Relaxed crystal structures

SrCaTiNbO6 (F-43m), relaxed in r2SCAN:
{"group": "F-43m", "cell": {"a": 7.9}, "sites": [["Sr", "4a", 0, 0, 0], ["Ca", "4b", 0.5, 0.5, 0.5], ["Ti", "4c", 0.25, 0.25, 0.25], ["Nb", "4d", 0.75, 0.75, 0.75], ["O", "24g", 0.0018, 0.25, 0.25]]}

Li4Nb3TeO12 (P1), relaxed in r2SCAN:
{"group": "P1", "cell": {"a": 5.148, "b": 5.502, "c": 7.547, "alpha": 84.71, "beta": 89.94, "gamma": 89.98}, "sites": [["Li", "1a", 0, 0, 0], ["Li", "1a", 0.0011, 0.9938, 0.5051], ["Li", "1a", 0.4967, 0.486, 0.9974], ["Li", "1a", 0.5006, 0.4962, 0.5092], ["Nb", "1a", -0.0013, 0.4363, 0.7244], ["Nb", "1a", 0.502, 0.9373, 0.7153], ["Nb", "1a", 0.9978, 0.4193, 0.2264], ["Te", "1a", 0.5021, 0.9184, 0.216], ["O", "1a", 0.1271, 0.39, 0.9574], ["O", "1a", 0.1732, 0.0824, 0.2674], ["O", "1a", 0.193, 0.7113, 0.638], ["O", "1a", 0.3047, 0.2121, 0.6369], ["O", "1a", 0.3241, 0.5769, 0.2682], ["O", "1a", 0.3681, 0.8912, 0.9549], ["O", "1a", 0.6331, 0.8891, 0.4612], ["O", "1a", 0.6777, 0.584, 0.7645], ["O", "1a", 0.694, 0.217, 0.1341], ["O", "1a", 0.8176, 0.7161, 0.1379], ["O", "1a", 0.8196, 0.0861, 0.7645], ["O", "1a", 0.8713, 0.3922, 0.4596]]}

Li4Ta3TeO12 (P1), relaxed in r2SCAN:
{"group": "P1", "cell": {"a": 5.151, "b": 5.491, "c": 7.535, "alpha": 84.92, "beta": 89.97, "gamma": 89.96}, "sites": [["Li", "1a", 0, 0, 0], ["Li", "1a", 0.0026, 0.9947, 0.507], ["Li", "1a", 0.4962, 0.4883, 0.9975], ["Li", "1a", 0.5011, 0.491, 0.5086], ["Ta", "1a", 0.9996, 0.4313, 0.7222], ["Ta", "1a", 0.5016, 0.9313, 0.7173], ["Ta", "1a", 0.9992, 0.4226, 0.2236], ["Te", "1a", 0.5018, 0.9225, 0.2182], ["O", "1a", 0.1242, 0.3958, 0.962], ["O", "1a", 0.1713, 0.0894, 0.2714], ["O", "1a", 0.1966, 0.7158, 0.6432], ["O", "1a", 0.3026, 0.216, 0.6427], ["O", "1a", 0.3242, 0.5815, 0.2719], ["O", "1a", 0.3689, 0.8965, 0.9588], ["O", "1a", 0.6337, 0.8986, 0.466], ["O", "1a", 0.6805, 0.5929, 0.767], ["O", "1a", 0.6937, 0.2253, 0.1379], ["O", "1a", 0.8185, 0.7219, 0.1405], ["O", "1a", 0.8178, 0.0947, 0.7678], ["O", "1a", 0.8744, 0.4001, 0.4631]]}

KLaTiNbO6 (F-43m), relaxed in r2SCAN:
{"group": "F-43m", "cell": {"a": 7.929}, "sites": [["K", "4a", 0, 0, 0], ["La", "4b", 0.5, 0.5, 0.5], ["Ti", "4c", 0.25, 0.25, 0.25], ["Nb", "4d", 0.75, 0.75, 0.75], ["O", "24g", 0.0017, 0.25, 0.25]]}

K3Nb8O10F4 (P4mm), relaxed in r2SCAN:
{"group": "P4mm", "cell": {"a": 4.14, "c": 21.817}, "sites": [["K", "1a", 0, 0, 0], ["K", "1a", 0, 0, 0.3839], ["K", "1b", 0.5, 0.5, 0.5116], ["Nb", "1a", 0, 0, 0.6039], ["Nb", "1a", 0, 0, 0.795], ["Nb", "1b", 0.5, 0.5, 0.1057], ["Nb", "1b", 0.5, 0.5, 0.2916], ["Nb", "2c", 0.5, 0, 0.1993], ["Nb", "2c", 0.5, 0, 0.696], ["O", "1a", 0, 0, 0.1998], ["O", "1b", 0.5, 0.5, 0.6957], ["O", "2c", 0.5, 0, 0.1032], ["O", "2c", 0.5, 0, 0.2963], ["O", "2c", 0.5, 0, 0.5986], ["O", "2c", 0.5, 0, 0.7907], ["F", "1a", 0, 0, 0.5041], ["F", "1a", 0, 0, 0.8852], ["F", "1b", 0.5, 0.5, 0.0109], ["F", "1b", 0.5, 0.5, 0.3915]]}
